Relaxed surfaces of Sr4GaSb (Pmn21)

Miller indices refer to the conventional cell with roughly a = 5.3 Å, b = 8.3 Å, c = 9.9 Å. A slab's termination, or an adsorbate's site, needn't be the most stable one. Unless it was free, the lattice is the bulk crystal's, which may come from another functional.

A (010) slab (4 Ga, 4 Sb and 16 Sr atoms), relaxed in r2SCAN+rVV10 with the first 11 atoms held:
24
Lattice="5.2738 0 0 0 9.8767 0 0 0 30.9163" pbc="T T F"
Sr 0 9.106 12.018
Ga 2.637 1.019 12.725
Ga 0 5.957 12.85
Sr 2.637 4.168 13.557
Sr 2.637 8.18 14.565
Sr 0 1.756 14.87
Sr 0 5.68 16.046
Sb 0 8.826 16.946
Sb 2.637 3.888 16.975
Sr 2.637 0.742 17.875
Sr 2.637 6.695 19.051
Sr 0 5.475 7.625
Sb 2.637 3.907 8.781
Sb 0 8.478 8.812
Sr 2.637 0.584 8.958
Sr 2.637 6.755 10.511
Sr 0 3.156 10.94
Sr 0 3.337 19.398
Sr 0 9.151 20.301
Ga 2.637 1.068 21.174
Ga 0 6.075 21.302
Sr 2.637 4.26 22.135
Sr 2.637 8.002 22.81
Sr 0 1.544 23.166

A (010) slab (8 Ga, 8 Sb and 32 Sr atoms), relaxed in r2SCAN+rVV10 with the first 24 atoms held:
48
Lattice="9.8767 0 0 0 10.5477 0 0 0 32.0921" pbc="T T F"
Sr 1.756 0 11.866
Sr 1.756 5.274 11.866
Sr 5.68 0 13.042
Sr 5.68 5.274 13.042
Sb 8.826 0 13.941
Sb 8.826 5.274 13.941
Sb 3.888 2.637 13.971
Sb 3.888 7.911 13.971
Sr 0.742 2.637 14.87
Sr 0.742 7.911 14.87
Sr 6.695 2.637 16.046
Sr 6.695 7.911 16.046
Sr 3.242 0 16.351
Sr 3.242 5.274 16.351
Sr 9.106 0 17.359
Sr 9.106 5.274 17.359
Ga 1.019 2.637 18.066
Ga 1.019 7.911 18.066
Ga 5.957 0 18.191
Ga 5.957 5.274 18.191
Sr 4.168 2.637 18.899
Sr 4.168 7.911 18.899
Sr 8.18 2.637 19.907
Sr 8.18 7.911 19.907
Sr 6.582 7.911 7.884
Sr 2.97 5.314 8.155
Sr 2.97 10.507 8.155
Sr 8.977 0.338 8.683
Sr 8.977 4.936 8.683
Ga 1.026 7.911 9.45
Ga 1.214 2.637 9.721
Ga 5.984 5.442 9.879
Ga 5.984 10.379 9.879
Sr 4.486 2.637 10.379
Sr 4.127 7.911 10.61
Sr 8.248 7.911 11.393
Sr 8.31 2.637 11.61
Sr 1.754 5.465 20.222
Sr 1.754 10.357 20.222
Sr 5.626 5.513 21.548
Sr 5.626 10.309 21.548
Sb 3.429 7.911 22.109
Sb 4.389 2.637 22.33
Sb 8.911 0.165 22.391
Sb 8.911 5.109 22.391
Sr 1.229 2.637 22.9
Sr 0.509 7.911 23.393
Sr 7.238 2.637 23.881

A (001) slab (4 Ga, 4 Sb and 16 Sr atoms), relaxed in r2SCAN+rVV10 with the first 12 atoms held:
24
Lattice="5.2738 0 0 0 8.346 0 0 0 33.6677" pbc="T T F"
Sr 0 2.083 12.638
Ga 2.637 8.284 13.376
Sr 2.637 5.087 13.653
Sr 0 7.576 15.165
Sb 0 4.158 15.445
Sr 2.637 1.778 16.091
Sr 2.637 6.263 17.577
Ga 0 0.063 18.314
Sr 0 3.259 18.591
Sr 2.637 0.77 20.103
Sb 2.637 4.188 20.384
Sr 0 6.568 21.029
Sr 2.637 6.734 7.683
Sr 0 3.162 8.421
Ga 0 8.342 8.701
Sr 2.637 0.851 10.294
Sb 2.637 4.211 10.426
Sr 0 6.439 11.132
Sr 0 2.077 22.509
Ga 2.637 0.054 23.34
Sr 2.637 5.185 23.49
Sb 0 4.113 25.138
Sr 0 7.441 25.15
Sr 2.637 2.217 25.804

A (012) slab (6 Ga, 6 Sb and 24 Sr atoms), relaxed in r2SCAN+rVV10 with the first 12 atoms held:
36
Lattice="5.2738 0 0 0 19.3952 0 0 0 27.5273" pbc="T T F"
Sr 2.637 10.953 11.95
Sr 2.637 19.122 12.224
Sr 2.637 15.032 12.637
Sb 2.637 7.737 13.309
Sb 0 17.409 13.294
Ga 2.637 2.618 13.613
Ga 0 12.424 13.677
Sr 0 4.84 14.071
Sr 0 1.099 14.793
Sr 0 9.457 15.077
Sr 0 15.033 15.543
Sr 2.637 12.121 15.577
Sr 2.637 3.484 7.8
Sr 2.637 12.046 7.892
Sr 2.637 7.667 8.376
Sb 0 10.196 8.959
Sb 2.637 0.425 9.101
Ga 0 5.235 9.315
Sr 0 17.346 9.348
Ga 2.637 14.855 9.494
Sr 0 13.363 10.469
Sr 0 2.062 10.564
Sr 2.637 4.858 11.291
Sr 0 7.884 11.278
Sr 2.637 18.127 16.228
Sr 2.637 6.894 16.502
Sr 2.637 2.912 16.969
Sb 0 5.208 17.41
Sb 2.637 14.914 17.667
Ga 2.637 9.823 17.839
Ga 0 0.263 18.066
Sr 0 12.039 18.351
Sr 0 8.215 19.102
Sr 0 16.546 19.066
Sr 0 3.167 19.91
Sr 2.637 0.2 19.952

A (110) slab (6 Ga, 6 Sb and 24 Sr atoms), relaxed in r2SCAN+rVV10 with the first 14 atoms held:
36
Lattice="9.8727 0 0 0 9.8767 0 0 0 28.4452" pbc="T T F"
Sr 7.15 1.696 11.829
Sr 2.735 6.635 12.158
Sr 3.587 0.77 12.697
Ga 4.291 3.919 13.141
Sb 9.187 5.989 13.116
Sr 0.075 9.135 13.596
Sr 1.069 3.182 14.225
Sr 5.999 8.12 14.221
Sr 6.993 4.196 14.849
Sb 7.754 1.051 15.329
Ga 2.777 8.858 15.304
Sr 3.48 5.709 15.748
Sr 4.333 1.696 16.287
Sr 9.791 6.635 16.617
Sr 5.235 6.372 7.905
Sr 6.627 0.94 8.104
Sb 1.999 6.18 8.897
Sr 2.913 9.241 9.023
Ga 6.628 3.84 9.122
Sr 9.632 4.012 9.812
Sr 3.605 3.313 9.92
Sr 8.996 7.882 9.992
Ga 5.676 8.884 10.656
Sb 0.708 1.018 10.868
Sr 6.267 5.749 11.419
Sr 0.801 0.811 17.026
Sb 6.36 5.956 17.577
Ga 1.392 3.946 17.79
Sr 7.945 2.943 18.453
Sr 3.463 8.251 18.525
Sr 7.308 8.951 18.634
Ga 0.44 8.778 19.323
Sr 4.155 4.302 19.423
Sb 5.069 1.241 19.548
Sr 0.441 5.879 20.341
Sr 1.833 1.434 20.54
